Relaxed structures: Fm-3m Ni(100) on F-43m AlP(100)

5 cells of Ni(100) on 2 of AlP(100), with [031] along [001]; the film is strained by −0.4% and −0.4% in the plane and +0.4% along its normal. The learned potential PET-MAD placed the film on the substrate, for up to three pairs of terminations. DFT then relaxed up to 6 Å on each side of the interface, with the rest of the substrate held and the rest of the film rigid, and the same atoms of each slab alone.

The interface (Al14Ni35P14), relaxed in r2SCAN+rVV10:
63
Lattice="3.8633 3.8633 0 -3.8633 3.8633 0 0 0 44.8" pbc="T T F"
P -1.93 3.85 7.172
Al -3.37 3.862 8.864
Al -0.495 3.865 8.868
P 0.002 1.931 10.136
P -0.004 5.797 10.139
Al 1.932 1.963 11.519
Al 1.933 5.763 11.514
P -1.931 3.861 12.855
P 1.931 3.864 12.894
Al 0 0 14.236
Al 0 3.863 14.236
P 0 1.932 15.602
P 0 5.795 15.602
Al -1.932 1.932 16.968
Al 1.932 1.932 16.968
P -1.932 3.863 18.334
P 1.932 3.863 18.334
Al 0 0 19.7
Al 0 3.863 19.7
P -0.002 1.932 21.013
P -0.001 5.796 21.082
Al 1.878 1.916 22.405
Al -1.882 1.951 22.406
P 1.931 3.865 23.742
P -1.931 3.866 23.781
Al 0.043 4.268 25.145
Al -0.04 7.325 25.138
P -0.018 1.932 26.006
Ni -0.018 5.799 27.051
Ni 1.591 2.729 27.194
Ni 2.233 5.004 27.193
Ni -0.815 3.51 27.265
Ni -3.087 4.222 27.268
Ni 3.069 3.464 28.946
Ni 0.755 4.268 28.946
Ni -0.02 1.935 28.963
Ni -2.355 2.694 28.951
Ni -1.546 5.039 28.95
Ni 1.521 2.713 30.677
Ni -0.798 3.479 30.676
Ni -3.104 4.254 30.676
Ni 2.304 5.019 30.677
Ni -0.019 5.798 30.676
Ni -0.019 1.935 32.415
Ni -2.337 2.707 32.415
Ni 3.071 3.48 32.415
Ni 0.753 4.253 32.415
Ni -1.565 5.025 32.415
Ni 1.526 2.707 34.157
Ni -0.792 3.48 34.157
Ni -3.11 4.253 34.157
Ni 2.299 5.025 34.157
Ni -0.019 5.798 34.157
Ni -0.019 1.935 35.898
Ni -2.337 2.707 35.898
Ni 3.071 3.48 35.898
Ni 0.753 4.253 35.898
Ni -1.565 5.025 35.898
Ni 1.526 2.707 37.64
Ni -0.792 3.48 37.64
Ni -3.11 4.253 37.64
Ni 2.299 5.025 37.64
Ni -0.019 5.798 37.64

The strained slab of Fm-3m Ni(100) alone (Ni35), relaxed in r2SCAN+rVV10:
35
Lattice="3.8633 3.8633 0 -3.8633 3.8633 0 0 0 24" pbc="T T F"
Ni 1.526 2.707 6.819
Ni -0.792 3.48 6.819
Ni -3.11 4.252 6.819
Ni 2.299 5.025 6.819
Ni -0.019 5.798 6.819
Ni -0.019 1.934 8.501
Ni -2.337 2.707 8.501
Ni 3.072 3.479 8.501
Ni 0.754 4.252 8.501
Ni -1.564 5.025 8.501
Ni 1.526 2.707 10.257
Ni -0.792 3.48 10.257
Ni -3.11 4.252 10.257
Ni 2.299 5.025 10.257
Ni -0.019 5.798 10.257
Ni -0.019 1.934 12
Ni -2.337 2.707 12
Ni 3.072 3.479 12
Ni 0.754 4.252 12
Ni -1.564 5.025 12
Ni 1.526 2.707 13.742
Ni -0.792 3.48 13.742
Ni -3.11 4.252 13.742
Ni 2.299 5.025 13.742
Ni -0.019 5.798 13.742
Ni -0.019 1.934 15.484
Ni -2.337 2.707 15.484
Ni 3.072 3.479 15.484
Ni 0.754 4.252 15.484
Ni -1.564 5.025 15.484
Ni 1.526 2.707 17.226
Ni -0.792 3.48 17.226
Ni -3.11 4.252 17.226
Ni 2.299 5.025 17.226
Ni -0.019 5.798 17.226

The interface (Al14Ni35P14), relaxed in r2SCAN+rVV10:
63
Lattice="3.8633 3.8633 0 -3.8633 3.8633 0 0 0 43.2" pbc="T T F"
P -1.929 3.616 7.359
P 1.932 4.116 7.36
Al -1.928 5.798 7.388
Al -3.862 3.863 8.768
Al 0 3.86 8.77
P 0.017 1.929 10.16
P -0.017 5.794 10.158
Al -1.929 5.796 11.535
Al 1.932 5.794 11.51
P -1.932 3.863 12.887
P 1.932 3.863 12.887
Al 0 0 14.253
Al 0 3.863 14.253
P 0 1.932 15.619
P 0 5.795 15.619
Al -1.932 1.932 16.985
Al 1.932 1.932 16.985
P -1.932 3.863 18.351
P 1.932 3.863 18.351
Al 0.009 3.865 19.683
Al 3.847 3.877 19.724
P -0.09 1.981 21.07
P 0.01 5.771 21.058
Al -1.964 5.71 22.326
Al 1.84 5.832 22.558
P 2.232 3.782 23.594
Al -0.085 3.392 23.858
P -2.456 4.083 23.968
Ni -1.752 2.466 25.304
Ni -0.226 7.192 25.279
Ni -0.967 4.903 25.444
Ni 0.594 1.759 25.456
Ni 1.327 4.109 25.548
Ni -0.98 1.029 27.186
Ni 2.13 2.556 27.191
Ni -0.227 3.309 27.178
Ni -2.539 4.07 27.163
Ni 0.546 5.66 27.172
Ni 0.564 1.783 28.897
Ni -1.765 2.557 28.912
Ni 1.33 4.106 28.898
Ni -0.988 4.87 28.898
Ni -0.213 7.199 28.904
Ni -0.987 1.012 30.64
Ni 2.103 2.557 30.64
Ni -0.215 3.33 30.64
Ni -2.533 4.103 30.64
Ni 0.558 5.648 30.64
Ni 0.558 1.785 32.382
Ni -1.76 2.557 32.382
Ni 1.331 4.103 32.382
Ni -0.987 4.875 32.382
Ni -0.215 7.194 32.382
Ni -0.987 1.012 34.123
Ni 2.103 2.557 34.123
Ni -0.215 3.33 34.123
Ni -2.533 4.103 34.123
Ni 0.558 5.648 34.123
Ni 0.558 1.785 35.865
Ni -1.76 2.557 35.865
Ni 1.331 4.103 35.865
Ni -0.987 4.875 35.865
Ni -0.215 7.194 35.865
